Relaxed point defects in La4YN5 (I4/m)

Each is one defect in a periodic cell, named by the atoms that it adds and removes. Nearby atoms may have rearranged, and its site needn't be the most stable one. Unless it was free, the lattice is the bulk crystal's, which may come from another functional.

One interstitial He atom (HeLa20N25Y5), relaxed in r2SCAN with the lattice free:
51
Lattice="0.0068 8.1751 -5.4109 8.1646 0.0073 -5.4105 12.2372 -12.25 -13.5249" pbc="T T T"
La 17.938 -4.932 -21.531
N 14.564 -3.307 -19.065
La 15.475 -5.713 -18.817
Y 12.233 -4.076 -18.806
N 12.212 -4.065 -16.507
N 17.098 -10.515 -16.353
N 14.027 -0.779 -16.392
N 13.944 -8.929 -16.336
N 15.507 -5.774 -16.326
La 11.34 -1.706 -16.183
La 13.113 1.727 -16.166
Y 16.314 -8.146 -16.102
La 13.065 -6.506 -16.111
La 14.662 -3.219 -16.131
He 12.228 0.008 -14.887
N 8.168 0.04 -13.789
N 11.424 -9.905 -13.586
N 13.019 -6.449 -13.603
N 9.841 -4.878 -13.631
N 11.401 -1.829 -13.574
N 9.855 3.297 -13.621
La 13.882 -8.993 -13.422
La 10.574 -7.324 -13.413
Y 12.21 -4.061 -13.385
La 8.995 -2.426 -13.416
La 10.539 0.878 -13.4
N 12.239 -4.098 -11.085
N 10.429 -7.363 -10.971
N 10.497 0.796 -10.953
N 8.94 -2.363 -10.921
N 7.343 2.38 -10.927
N 8.93 5.803 -10.924
La 9.794 -4.927 -10.717
La 11.385 -1.647 -10.743
Y 8.137 0.004 -10.685
La 9.797 3.278 -10.703
La 6.52 4.95 -10.704
N 8.136 -0.006 -8.37
N 6.431 -3.271 -8.219
N 4.891 1.85 -8.158
N 6.439 4.904 -8.214
N 3.284 6.481 -8.241
La 7.308 -5.708 -8.02
La 9.01 -2.428 -8.012
La 5.751 -0.866 -7.994
La 7.305 2.445 -7.994
Y 4.083 4.082 -7.968
N 4.045 4.097 -5.667
N 5.791 -0.789 -5.555
La 4.887 1.654 -5.343
La 2.419 0.843 -2.604
